Relaxed surfaces of Cu6ZnAl3 (P21/m)

Miller indices refer to the conventional cell with roughly a = 7.1 Å, b = 4.3 Å, c = 9.2 Å, beta = 111.8°. A slab's termination, or an adsorbate's site, needn't be the most stable one. Unless it was free, the lattice is the bulk crystal's, which may come from another functional.

A (101) slab (12 Al, 24 Cu and 4 Zn atoms), relaxed in RPBE:
40
Lattice="4.293 0 0 0 13.65 0 0 0 21.6687" pbc="T T F"
Cu 1.073 2.744 7.238
Cu 1.073 8.178 7.201
Cu 1.073 5.484 7.257
Cu 1.073 10.872 7.26
Cu 1.073 13.584 7.251
Zn 3.22 1.336 7.391
Al 3.22 4.08 7.504
Al 3.22 12.188 7.528
Al 3.22 6.905 7.684
Cu 3.22 9.533 7.741
Zn 1.073 1.381 9.413
Al 1.073 9.441 9.387
Al 1.073 4.144 9.458
Cu 1.073 6.808 9.48
Al 1.073 12.278 9.462
Cu 3.22 2.754 9.958
Cu 3.22 5.454 9.971
Cu 3.22 8.143 10.043
Cu 3.22 10.925 10.008
Cu 3.22 13.631 9.958
Cu 1.073 0.033 11.626
Cu 1.073 2.722 11.698
Cu 1.073 5.422 11.711
Cu 1.073 8.195 11.711
Cu 1.073 10.901 11.661
Cu 3.22 1.368 12.188
Al 3.22 4.032 12.211
Al 3.22 9.548 12.207
Zn 3.22 6.795 12.255
Al 3.22 12.385 12.281
Cu 1.073 12.294 13.927
Al 1.073 1.271 13.984
Al 1.073 9.638 14.14
Al 1.073 4.096 14.164
Zn 1.073 6.84 14.278
Cu 3.22 2.692 14.411
Cu 3.22 5.432 14.431
Cu 3.22 8.242 14.418
Cu 3.22 10.954 14.409
Cu 3.22 13.648 14.467

A (101) slab with Cl added as an adsorbate (24 Al, 1 Cl, 48 Cu and 8 Zn atoms), relaxed in RPBE with the first 40 atoms held:
81
Lattice="8.5861 0 0 0 13.65 0 0 0 21.6687" pbc="T T F"
Cu 1.073 2.744 5.988
Cu 5.366 2.744 5.988
Cu 1.073 5.484 6.007
Cu 5.366 5.484 6.007
Cu 1.073 8.178 5.951
Cu 5.366 8.178 5.951
Cu 1.073 10.872 6.01
Cu 5.366 10.872 6.01
Cu 1.073 13.584 6.001
Cu 5.366 13.584 6.001
Zn 3.22 1.336 6.141
Zn 7.513 1.336 6.141
Al 3.22 4.08 6.254
Al 7.513 4.08 6.254
Al 3.22 12.188 6.278
Al 7.513 12.188 6.278
Al 3.22 6.905 6.434
Al 7.513 6.905 6.434
Cu 3.22 9.533 6.491
Cu 7.513 9.533 6.491
Al 1.073 9.441 8.137
Al 5.366 9.441 8.137
Zn 1.073 1.381 8.163
Zn 5.366 1.381 8.163
Al 1.073 4.144 8.208
Al 5.366 4.144 8.208
Cu 1.073 6.808 8.23
Cu 5.366 6.808 8.23
Al 1.073 12.278 8.212
Al 5.366 12.278 8.212
Cu 3.22 2.754 8.708
Cu 7.513 2.754 8.708
Cu 3.22 5.454 8.721
Cu 7.513 5.454 8.721
Cu 3.22 13.631 8.708
Cu 7.513 13.631 8.708
Cu 3.22 8.143 8.793
Cu 7.513 8.143 8.793
Cu 3.22 10.925 8.758
Cu 7.513 10.925 8.758
Cu 1.075 0.038 10.358
Cu 5.376 0.04 10.356
Cu 1.07 2.717 10.425
Cu 5.376 2.72 10.42
Cu 1.076 5.416 10.447
Cu 5.369 5.417 10.445
Cu 1.07 8.203 10.446
Cu 5.376 8.203 10.444
Cu 1.075 10.884 10.392
Cu 5.373 10.883 10.39
Cu 3.223 1.37 10.905
Al 3.222 4.028 10.944
Al 3.222 9.528 10.95
Cu 7.517 1.333 11
Al 7.517 4.026 10.952
Zn 3.223 6.79 10.99
Zn 7.515 6.792 10.994
Al 7.519 9.565 10.998
Al 3.229 12.383 10.989
Al 7.517 12.381 11.042
Cu 1.114 12.293 12.599
Cu 5.346 12.295 12.6
Al 1.087 1.284 12.719
Al 5.36 1.294 12.704
Al 1.078 4.09 12.913
Al 5.367 4.094 12.907
Al 1.093 9.598 12.873
Al 5.354 9.589 12.855
Cu 3.222 2.699 13.139
Zn 1.078 6.834 13.076
Zn 5.368 6.834 13.072
Cu 3.232 10.944 13.128
Cu 3.232 0.001 13.176
Cu 7.515 2.719 13.158
Cu 3.223 5.423 13.162
Cu 7.516 5.426 13.167
Cu 3.221 8.222 13.169
Cu 7.518 8.212 13.168
Cu 7.51 0.045 13.346
Cu 7.511 10.902 13.274
Cl 7.525 12.273 15.19

A (101) slab with Cl added as an adsorbate (24 Al, 1 Cl, 48 Cu and 8 Zn atoms), relaxed in RPBE with the first 40 atoms held:
81
Lattice="8.5861 0 0 0 13.65 0 0 0 21.6687" pbc="T T F"
Cu 1.073 2.744 5.988
Cu 5.366 2.744 5.988
Cu 1.073 5.484 6.007
Cu 5.366 5.484 6.007
Cu 1.073 8.178 5.951
Cu 5.366 8.178 5.951
Cu 1.073 10.872 6.01
Cu 5.366 10.872 6.01
Cu 1.073 13.584 6.001
Cu 5.366 13.584 6.001
Zn 3.22 1.336 6.141
Zn 7.513 1.336 6.141
Al 3.22 4.08 6.254
Al 7.513 4.08 6.254
Al 3.22 12.188 6.278
Al 7.513 12.188 6.278
Al 3.22 6.905 6.434
Al 7.513 6.905 6.434
Cu 3.22 9.533 6.491
Cu 7.513 9.533 6.491
Al 1.073 9.441 8.137
Al 5.366 9.441 8.137
Zn 1.073 1.381 8.163
Zn 5.366 1.381 8.163
Al 1.073 4.144 8.208
Al 5.366 4.144 8.208
Cu 1.073 6.808 8.23
Cu 5.366 6.808 8.23
Al 1.073 12.278 8.212
Al 5.366 12.278 8.212
Cu 3.22 2.754 8.708
Cu 7.513 2.754 8.708
Cu 3.22 5.454 8.721
Cu 7.513 5.454 8.721
Cu 3.22 13.631 8.708
Cu 7.513 13.631 8.708
Cu 3.22 8.143 8.793
Cu 7.513 8.143 8.793
Cu 3.22 10.925 8.758
Cu 7.513 10.925 8.758
Cu 1.073 0.031 10.423
Cu 5.366 0.038 10.351
Cu 1.073 2.747 10.383
Cu 5.366 2.714 10.429
Cu 5.366 5.42 10.437
Cu 5.366 8.186 10.435
Cu 1.073 10.869 10.368
Cu 5.366 10.9 10.408
Cu 1.073 5.418 10.46
Cu 1.073 8.182 10.455
Al 3.222 4.042 10.936
Al 7.511 4.042 10.936
Al 3.222 9.527 10.942
Al 7.511 9.527 10.942
Cu 3.206 1.361 10.959
Cu 7.527 1.361 10.959
Zn 3.221 6.788 10.986
Zn 7.511 6.788 10.986
Al 3.232 12.383 11.02
Al 7.501 12.383 11.02
Cu 1.073 12.196 12.604
Al 5.366 1.287 12.716
Al 1.073 1.381 12.722
Cu 5.366 12.275 12.677
Al 1.073 4.121 12.92
Al 5.366 4.114 12.9
Al 1.073 9.591 12.883
Al 5.366 9.595 12.875
Zn 5.366 6.844 13.048
Cu 3.241 2.738 13.119
Cu 7.492 2.738 13.119
Zn 1.073 6.844 13.062
Cu 3.238 10.912 13.114
Cu 7.495 10.912 13.114
Cu 3.222 5.44 13.171
Cu 7.51 5.44 13.171
Cu 3.221 8.224 13.157
Cu 7.512 8.224 13.157
Cu 3.255 13.641 13.208
Cu 7.478 13.641 13.208
Cl 1.073 0.162 14.818
